Relaxed structures: F-43m SiGe(110) on I-42d ZnSiAs2(110)

2 cells of SiGe(110) on 1 of ZnSiAs2(110), with [1-12] along [1-11]; the film is strained by +1.1% and −1.4% in the plane and +0.4% along its normal. The learned potential PET-MAD placed the film on the substrate, for up to three pairs of terminations. DFT then relaxed up to 6 Å on each side of the interface, with the rest of the substrate held and the rest of the film rigid, and the same atoms of each slab alone.

The interface (As24Ge24H4Si36Zn12), relaxed in r2SCAN+rVV10:
100
Lattice="6.734 0 0 -2.0907 6.4012 0 0 0 60.48" pbc="T T F"
As 1.37 3.942 6.801
As 5.725 0.596 7.105
Zn -0.705 3.013 7.6
Si 1.563 6.024 7.622
Zn 2.264 3.272 9.044
As 2.271 0.794 9.096
Si -2.055 6.389 9.132
As 4.592 4.024 9.238
As 5.685 0.818 11.09
Zn 3.385 0.008 11.154
Si 5.686 3.183 11.151
As 1.19 3.961 11.167
Zn 0 0 13.114
Si 2.322 3.201 13.114
As 4.556 3.96 13.064
As 2.293 0.841 13.164
As 1.248 4.041 15.041
Si 3.367 0 15.091
As 5.602 0.76 15.141
Zn -1.045 3.201 15.091
As 2.235 0.76 17.018
Si 0 0 17.068
Zn 2.322 3.201 17.068
As 4.615 4.041 17.118
Zn 3.367 0 19.045
As 5.66 0.841 18.995
Si -1.045 3.201 19.045
As 1.189 3.96 19.095
Zn 0 0 21.022
Si 2.322 3.201 21.022
As 4.556 3.96 20.972
As 2.293 0.841 21.072
As 1.248 4.041 22.949
Si 3.367 0 22.999
As 5.602 0.76 23.049
Zn -1.045 3.201 22.999
As 2.236 0.762 24.917
Si 0.006 0.003 24.963
Zn 2.323 3.198 24.971
As 4.617 4.042 25.046
Zn 3.365 0.009 26.938
As 5.655 0.831 26.872
Si -1.02 3.186 26.961
As 1.205 3.971 27.001
Zn -0.028 0.088 28.928
As 2.27 0.835 28.93
As 4.525 4.017 28.878
Si 2.264 3.174 28.962
Si 3.298 0.109 30.923
Ge 5.552 0.833 30.867
Si 5.59 3.214 30.887
Ge 1.114 4.099 30.866
Si 2.207 3.282 32.842
Ge 4.465 4.113 32.818
Si 6.594 0.106 32.863
Ge 2.12 0.881 32.851
Si 3.245 0.093 34.808
Ge 5.5 0.894 34.821
Si 5.564 3.29 34.793
Ge 1.093 4.096 34.801
Si 6.611 0.091 36.767
Ge 2.136 0.894 36.767
Si 2.199 3.292 36.767
Ge 4.458 4.095 36.767
Si 3.244 0.091 38.731
Ge 5.503 0.894 38.731
Si 5.566 3.292 38.731
Ge 1.091 4.095 38.731
Si 6.611 0.091 40.694
Ge 2.136 0.894 40.694
Si 2.199 3.292 40.694
Ge 4.458 4.095 40.694
Si 3.244 0.091 42.658
Ge 5.503 0.894 42.658
Si 5.566 3.292 42.658
Ge 1.091 4.095 42.658
Si 6.611 0.091 44.621
Ge 2.136 0.894 44.621
Si 2.199 3.292 44.621
Ge 4.458 4.095 44.621
Si 3.244 0.091 46.585
Ge 5.503 0.894 46.585
Si 5.566 3.292 46.585
Ge 1.091 4.095 46.585
Si 6.611 0.092 48.547
Ge 2.138 0.894 48.546
Si 2.199 3.293 48.547
Ge 4.46 4.094 48.546
Si 3.246 0.092 50.511
Ge 5.505 0.895 50.507
Si 5.567 3.293 50.511
Ge 1.093 4.096 50.507
Ge 2.121 0.907 52.442
Ge 4.442 4.107 52.442
Si 6.618 0.088 52.455
Si 2.206 3.288 52.455
H 5.894 0.616 53.65
H 1.482 3.817 53.65
H 2.853 0.374 53.684
H 5.175 3.574 53.684

The strained slab of F-43m SiGe(110) alone (Ge24H4Si24), relaxed in r2SCAN+rVV10:
52
Lattice="6.734 0 0 -2.0907 6.4012 0 0 0 38.4" pbc="T T F"
Ge 5.678 0.762 7.659
Ge 1.266 3.962 7.658
Si -0.815 3.03 8.431
Si 1.507 6.23 8.431
Si 6.58 0.113 9.844
Si 2.167 3.313 9.844
Ge 2.115 0.908 9.922
Ge 4.436 4.109 9.921
Si 3.249 0.085 11.888
Ge 5.516 0.883 11.864
Si 5.571 3.286 11.888
Ge 1.103 4.084 11.864
Si 6.609 0.091 13.847
Ge 2.134 0.894 13.847
Si 2.196 3.292 13.847
Ge 4.455 4.094 13.847
Si 3.242 0.091 15.811
Ge 5.501 0.894 15.811
Si 5.563 3.292 15.811
Ge 1.088 4.094 15.811
Si 6.609 0.091 17.774
Ge 2.134 0.894 17.774
Si 2.196 3.292 17.774
Ge 4.455 4.094 17.774
Si 3.242 0.091 19.738
Ge 5.501 0.894 19.738
Si 5.563 3.292 19.738
Ge 1.088 4.094 19.738
Si 6.609 0.091 21.701
Ge 2.134 0.894 21.701
Si 2.196 3.292 21.701
Ge 4.455 4.094 21.701
Si 3.242 0.091 23.665
Ge 5.501 0.894 23.665
Si 5.563 3.292 23.665
Ge 1.088 4.094 23.665
Si 6.609 0.092 25.627
Ge 2.135 0.893 25.626
Si 2.196 3.293 25.627
Ge 4.457 4.094 25.626
Si 3.243 0.092 27.591
Ge 5.503 0.895 27.587
Si 5.565 3.292 27.591
Ge 1.09 4.096 27.587
Si 6.616 0.088 29.535
Ge 2.118 0.906 29.522
Si 2.203 3.288 29.535
Ge 4.44 4.107 29.522
H 5.892 0.616 30.73
H 1.479 3.816 30.73
H 2.851 0.373 30.764
H 5.173 3.574 30.764
